Relaxed structures: amorphous Si44Y28Mg20Ti8 oxynitride with 36% N

A learned potential made each cell by melting and quenching, and set its density. DFT then relaxed only the atoms.

A cell of the glass (Mg7N17O31Si15Ti3Y9), relaxed in r2SCAN:
82
Lattice="10.1011 0 0 0 10.1011 0 0 0 10.1011" pbc="T T T"
O 5.502 7.325 0.131
Mg 5.345 1.008 0.271
Mg 2.562 2.659 0.316
O 0.334 9.732 0.265
Si 6.899 8.19 0.398
O 9.291 2.818 0.616
N 0.351 5.931 0.596
Y 2.475 9.265 0.585
Si 2.037 5.795 0.758
Si 7.656 2.632 1.112
O 4.885 5.209 1.25
O 2.302 4.369 1.522
O 7.624 1.116 1.706
O 2.012 1.18 1.794
Mg 9.255 4.71 1.797
O 2.432 7.122 1.796
Y 9.792 0.574 2.038
N 4.422 2.467 1.959
N 4.372 9.801 1.954
N 6.942 8.334 2.138
N 7.353 3.822 2.248
Si 3.569 1.083 2.513
Ti 5.467 4.005 2.571
Y 4.732 7.322 2.66
Mg 6.252 0.187 2.835
O 9.53 8.673 3.115
O 8.675 6.283 3.251
Si 8.105 7.84 3.26
Y 0.786 6.75 3.38
O 0.227 4.165 3.489
Y 2.516 3.641 3.698
O 5.755 5.595 3.68
O 9.959 1.494 4.017
O 3.103 1.261 4.101
Mg 7.587 4.879 4.256
O 4.624 3.576 4.382
O 2.673 5.789 4.423
N 4.135 8.059 4.637
O 6.182 0.766 4.69
Si 9.927 3.034 4.672
O 7.418 8.021 4.785
O 8.416 3.282 5.135
Si 2.893 7.224 5.318
N 1.307 7.873 5.342
Y 1.354 0.402 5.37
Mg 5.581 9.121 5.468
N 1.125 2.94 5.715
Y 4.538 1.864 5.837
Y 4.869 5.124 5.95
Mg 7.55 1.687 5.966
O 7.006 5.695 6.027
Si 7.486 7.209 6.292
O 3.359 6.646 6.837
Si 0.348 7.885 6.8
O 6.295 3.046 6.875
O 3.419 3.656 6.879
O 7.578 0.034 7.038
N 2.579 1.176 7.028
O 0.281 9.527 7.01
N 8.908 7.306 7.086
O 6.254 7.968 7.115
Si 2.012 2.829 7.192
N 4.976 0.144 7.302
Si 6.343 9.495 7.886
Si 3.475 0.194 8.086
N 1.007 7.005 8.117
O 8.828 2.048 8.214
Si 2.668 7.152 8.28
Ti 6.984 3.791 8.381
N 3.027 8.756 8.607
N 1.279 3.096 8.748
N 8.711 4.569 8.736
O 5.664 5.102 8.7
Y 9.094 9.996 8.663
Si 9.719 3.175 8.985
Ti 9.499 6.343 9.071
O 3.548 1.036 9.535
N 3.169 6.069 9.539
N 6.721 9.598 9.543
O 6.654 2.655 9.899
Si 4.84 5.868 9.88
O 8.195 7.412 9.902

A cell of the glass (Mg6N17O30Si15Ti3Y9), relaxed in r2SCAN:
80
Lattice="10.037 0 0 0 10.037 0 0 0 10.037" pbc="T T T"
Si 6.283 8.153 0.004
N 9.554 0.127 0.149
Si 3.069 6.623 0.157
N 9.761 2.678 0.251
O 2.447 1.005 0.376
O 4.252 5.592 0.64
O 3.028 8.258 0.612
Si 5.91 5.335 0.69
N 5.567 9.545 0.721
N 9.428 7.314 0.843
Si 5.841 1.167 1.172
Si 9.022 1.408 1.237
O 1.914 6.132 1.203
N 6.625 6.871 1.2
Y 3.632 3.101 1.338
N 7.377 1.957 1.39
Y 0.548 4.486 1.357
Mg 1.175 7.885 1.654
Si 8.228 6.552 1.78
N 5.728 4.279 2.063
N 8.433 4.835 2.1
N 4.785 1.534 2.448
Si 7.249 3.539 2.356
O 1.666 3.134 2.72
N 9.68 1.137 2.799
Y 3.908 9.638 3.02
O 8.504 7.383 3.275
O 1.749 8.234 3.434
Si 0.96 1.877 3.609
O 7.208 2.975 3.915
O 4.19 7.631 3.877
O 6.354 9.303 3.949
O 2.186 0.857 4.011
Y 5.121 5.683 3.96
O 2.659 5.685 4.198
Y 8.509 9.714 4.21
Mg 5.376 2.13 4.292
Si 2.648 7.287 4.398
Si 8.589 6.647 4.733
O 4.42 3.726 4.908
O 9.83 5.621 4.952
O 7.204 5.84 5.02
N 0.412 2.657 5.087
Mg 1.525 4.381 5.06
O 4.541 0.427 5.291
Si 5.873 9.499 5.513
Y 8.3 3.885 5.631
O 8.766 7.854 5.8
O 9.875 0.243 6.021
N 2.458 7.806 6.034
O 7.197 0.222 6.089
Y 2.387 0.085 6.174
Si 4.754 4.169 6.446
O 4.81 5.82 6.404
O 5.54 8.209 6.433
Si 0.054 1.8 6.511
O 6.304 3.641 6.724
O 1.457 4.6 7.043
Y 0.56 6.635 7.139
Mg 8.502 9.288 7.245
O 8.873 2.494 7.316
Ti 3.857 7.612 7.383
O 8.748 5.36 7.529
O 1.26 1.527 7.625
Y 6.783 6.336 7.623
N 3.867 3.614 7.726
N 3.509 9.402 8.032
Si 2.559 4.517 8.253
O 0.065 8.39 8.338
N 2.704 6.299 8.547
Mg 5.608 3.108 8.593
Mg 8.485 3.839 8.831
O 5.179 7.426 9.037
N 7.603 8.389 8.983
N 6.627 4.69 9.348
Ti 0.866 1.43 9.499
O 2.064 3.836 9.68
Si 9.165 8.507 9.686
Ti 3.792 9.874 9.728
O 4.989 1.823 9.904

A cell of the glass (Mg7N17O29Si14Ti3Y9), relaxed in r2SCAN:
79
Lattice="9.9721 0 0 0 9.9721 0 0 0 9.9721" pbc="T T T"
Y 1.233 2.493 0.097
O 2.73 7.395 0.104
Mg 6.585 9.536 0.228
N 7.608 3.925 0.422
N 5.27 6.67 0.38
O 0.214 4.63 0.521
O 3.215 1.316 0.645
O 0.677 0.457 0.758
Y 3.352 5.298 1.034
Si 8.806 4.651 1.436
Y 5.838 2.694 1.457
Si 8.815 7.768 1.456
Mg 3.965 9.482 1.792
O 5.586 0.517 1.928
N 7.511 8.794 1.853
O 2.126 3.215 2.046
N 8.215 6.169 2.028
Ti 5.954 6.455 2.205
N 0.292 8.317 2.278
Si 0.786 9.935 2.284
N 5.131 4.804 2.415
O 1.769 5.653 2.665
Si 6.964 0.134 2.805
N 7.632 1.731 2.766
O 4.322 7.766 2.938
O 2.349 9.857 2.915
N 9.473 3.875 2.987
Si 1.268 4.164 3.074
O 0.303 1.208 3.281
Si 8.977 2.225 3.636
Y 2.01 7.572 3.636
Mg 2.492 1.804 3.82
O 6.413 6.473 4.241
O 4.659 2.078 4.318
Y 8.474 5.773 4.399
N 6.524 9.702 4.417
O 1.829 3.687 4.512
Y 4.961 4.369 4.715
O 0.265 6.952 4.96
Si 5.543 0.945 5.129
Y 5.084 7.878 5.057
O 7.091 4.142 5.213
O 3.51 6.211 5.188
N 8.97 2.126 5.384
O 1.951 1.476 5.779
O 1.937 8.682 5.795
O 4.403 9.906 5.876
Mg 8.192 0.234 5.962
Mg 0.938 3.132 6.205
Si 8.11 3.365 6.204
Si 0.627 7.798 6.317
O 6.481 1.447 6.355
O 9.369 4.462 6.396
Ti 2.718 0.264 6.683
N 9.304 8.661 6.93
N 4.447 4.353 6.987
Ti 3.173 5.825 6.974
O 1.303 6.694 7.363
O 7.416 3.467 7.745
O 7.828 6.471 7.82
N 4.354 7.001 7.775
Mg 5.81 0.664 7.973
N 3.878 1.623 7.969
Si 3.654 3.346 8.133
N 2.018 3.936 8.136
Si 8.342 8.024 8.221
O 7.102 9.084 8.311
Y 9.892 5.354 8.421
Y 6.018 5.343 8.523
O 2.122 9.838 8.501
O 9.396 2.352 8.864
Si 3.467 0.561 9.242
Si 7.884 2.733 9.192
Si 4.231 7.656 9.371
O 6.768 1.572 9.514
N 4.606 9.317 9.519
O 4.42 3.808 9.596
N 9.207 7.69 9.697
Mg 1.064 8.615 9.766

A cell of the glass (Mg7N16O30Si14Ti2Y10), relaxed in r2SCAN:
79
Lattice="10.0047 0 0 0 10.0047 0 0 0 10.0047" pbc="T T T"
O 3.668 2.475 0.148
N 8.66 6.425 0.24
N 7.625 9.21 0.506
Si 1.425 9.409 0.642
Y 1.35 6.221 0.659
N 7.757 3.711 0.817
Si 8.935 8.108 0.844
Y 0.176 2.835 0.913
O 3.237 5.207 0.935
Mg 4.302 0.864 1.098
O 0.632 0.645 1.321
Si 8.292 5.287 1.538
O 2.207 8.261 1.532
O 5.057 8.863 1.568
N 6.269 1.253 1.724
Si 6.505 9.592 1.773
Mg 3.859 3.561 1.859
Si 7.023 2.692 2.096
O 9.84 4.875 2.07
N 9.55 8.034 2.421
O 1.698 2.921 2.512
N 7.288 5.901 2.736
N 5.752 3.521 2.92
O 3.664 1.322 2.962
O 8.436 2.344 2.979
O 7.018 9.251 3.282
Y 9.118 0.042 3.5
Si 2.237 1.764 3.592
Si 6.203 4.972 3.69
Y 1.752 8.167 3.757
Mg 1.207 4.336 3.855
O 2.321 5.886 3.899
Mg 5.857 7.874 4.114
N 1.245 0.557 4.315
Y 5.597 1.38 4.404
N 5.027 5.956 4.479
Y 8.798 6.496 4.495
Mg 8.651 3.116 4.942
N 2.343 2.75 4.967
O 7.222 4.53 4.991
O 4.833 9.379 5.004
Si 3.429 6.036 5.142
O 9.878 4.688 5.197
O 0.139 8.033 5.171
O 7.891 1.173 5.372
O 7.171 7.595 5.616
N 2.927 7.598 5.678
N 5.05 2.715 6.054
Si 3.463 3.224 6.132
Ti 1.431 1.302 6.189
Si 3.999 8.772 6.273
N 3.394 4.913 6.488
O 9.879 2.417 6.577
Y 5.811 4.809 6.635
O 2.974 9.929 6.913
O 0.265 0.051 7.101
Ti 8.583 0.898 7.058
Si 6.7 8.026 7.116
Mg 0.242 4.3 7.24
Y 1.155 7.988 7.218
O 2.62 2.503 7.439
N 5.039 8.069 7.424
O 9.761 6.31 7.671
N 7.544 9.385 7.707
O 7.098 6.634 7.996
O 8.282 4.377 8.284
Mg 3.696 1.165 8.473
Si 8.476 6.013 8.589
N 7.745 1.745 8.778
O 5.794 3.946 8.764
O 2.459 6.951 8.881
Y 3.241 4.266 8.985
Si 7.003 0.189 9.131
O 5.358 0.238 9.243
Si 7.249 3.354 9.175
O 1.002 4.179 9.356
Y 4.158 8.096 9.613
O 2.694 9.885 9.726
O 0.255 8.52 9.817

A cell of the glass (Mg6N17O30Si15Ti3Y9), relaxed in r2SCAN:
80
Lattice="10.037 0 0 0 10.037 0 0 0 10.037" pbc="T T T"
O 6.1 3.495 0.138
O 8.038 7.236 0.127
N 1.202 4.677 0.15
N 0.722 8.12 0.365
Y 6.078 8.55 0.508
O 3.863 8.92 0.456
O 2.839 2.591 0.807
Y 2.712 6.878 0.751
O 9.54 2.352 0.86
Mg 2.793 0.59 1.109
N 5.801 0.837 1.076
Si 0.083 3.998 1.263
Y 5.498 4.927 1.632
N 8.818 5.083 1.685
Si 8.245 6.718 1.677
Si 0.62 8.62 1.985
N 0.846 0.272 2.286
O 3.604 5.558 2.316
N 6.608 6.895 2.272
Si 9.981 1.705 2.389
N 9.241 7.837 2.617
Si 5.324 0.885 2.729
N 0.636 3.283 2.747
O 1.979 7.944 2.73
O 3.651 0.662 2.923
O 8.692 1.7 3.411
Y 2.819 2.976 3.367
N 6.196 9.568 3.418
N 5.399 2.511 3.455
Si 6.258 7.888 3.638
Y 8.69 3.93 3.844
Mg 3.224 6.594 4.003
Si 9.191 7.699 4.317
Mg 7.765 0.356 4.55
Y 2.102 9.76 4.473
O 5.1 7.268 4.607
O 9.783 6.168 4.689
O 7.57 7.501 4.657
O 2.843 4.736 4.802
O 1.87 1.792 4.97
Si 5.789 2.814 5.081
O 6.798 4.136 5.144
N 9.745 9.092 5.108
O 2.47 7.755 5.502
O 6.746 1.661 5.828
O 9.707 3.805 5.824
Si 9.905 5.408 6.166
N 4.541 3.071 6.322
Ti 3.081 4.452 6.523
Mg 0.813 2.191 6.593
Y 6.373 7.184 6.578
O 7.604 9.195 6.651
Si 9.253 9.295 6.763
O 3.606 0.442 6.882
O 8.502 5.846 6.926
Si 2.425 7.003 6.928
N 1.288 5.706 7.035
N 3.94 6.105 7.167
Mg 6.353 0.435 7.402
Si 3.767 1.982 7.418
Y 7.388 3.75 7.393
N 9.906 0.59 7.619
O 9.762 8.047 7.732
N 2.403 2.949 7.917
O 6.204 5.444 8.065
N 2.445 8.043 8.266
O 5.513 8.808 8.265
O 9.07 3.816 8.593
Si 4.717 5.677 8.65
Ti 3.682 9.392 8.623
O 4.748 1.58 8.717
O 7.204 1.59 8.791
Ti 0.898 9.12 8.845
Y 9.573 6 9.012
Mg 9.131 1.899 9.056
O 2.189 0.366 9.253
O 3.75 4.611 9.426
Si 2.44 3.589 9.616
Si 5.973 1.931 9.873
O 4.93 6.598 9.98

A cell of the glass (Mg7N17O29Si15Ti2Y9), relaxed in r2SCAN:
79
Lattice="9.9958 0 0 0 9.9958 0 0 0 9.9958" pbc="T T T"
Mg 2.438 1.244 0.026
O 2.465 6.59 0.125
N 0.955 4.279 0.334
O 3.135 9.433 0.265
O 3.384 3.146 0.426
Y 9.349 2.737 0.493
Y 9.578 6.182 0.532
O 8.041 4.565 0.839
N 7.232 6.985 0.774
Si 6.644 5.386 0.985
O 5.628 9.159 1.124
O 8.157 9.505 1.1
Si 2.22 3.854 1.327
Y 6.145 1.374 1.489
Si 3.976 9.24 1.633
Si 2.416 6.796 1.745
Si 7.036 8.368 1.67
O 7.937 2.388 2.142
O 0.856 7.056 2.128
O 2.779 5.172 2.213
N 4.092 0.781 2.411
O 1.904 2.589 2.362
O 5.827 5.285 2.403
N 3.476 7.89 2.503
Si 2.985 1.718 3.315
N 7.011 8.182 3.368
Mg 4.169 4.918 3.532
Mg 9.91 7.691 3.716
Si 7.845 2.564 3.758
O 9.089 5.65 3.809
N 6.866 1.112 4.007
O 2.08 0.613 4.1
O 9.173 9.538 4.056
N 3.829 2.935 4.294
O 6.742 3.68 4.284
Si 7.558 9.544 4.261
Y 7.016 5.927 4.394
N 9.343 2.833 4.466
Y 3.318 8.779 4.725
Si 9.75 4.434 4.773
Mg 0.327 1.012 4.87
O 1.456 7.566 4.859
Ti 5.467 2.019 5.075
N 1.407 4.713 5.054
N 3.688 6.203 5.319
Si 1.953 6.239 5.641
N 4.479 0.652 5.871
Ti 2.769 3.617 5.898
O 7.194 9.334 5.905
O 8.959 5.005 6.187
O 8.936 7.612 6.417
O 9.605 0.287 6.574
N 1.917 2.147 6.578
O 6.153 5.761 6.577
O 6.238 2.474 6.703
O 2.366 9.458 6.813
Si 3.079 0.918 6.876
Si 4.473 5.983 6.861
Si 8.527 9.157 6.883
Si 9.55 6.263 7.142
N 1.246 6.323 7.286
N 3.729 4.467 7.423
Y 5.923 0.646 7.82
Mg 0.243 1.648 7.758
Y 7.365 4.014 7.851
N 4.414 7.357 7.872
O 3.737 1.265 8.358
O 9.004 2.957 8.366
O 8.59 5.984 8.423
N 7.878 9.296 8.454
Y 6.516 7.178 8.558
Y 2.315 8.194 8.608
Mg 2.179 5.081 8.767
Mg 4.605 3.329 8.966
O 6.171 2.12 9.459
O 5.893 5.022 9.533
O 0.066 8.116 9.529
N 0.314 0.798 9.66
Si 9.195 9.491 9.69
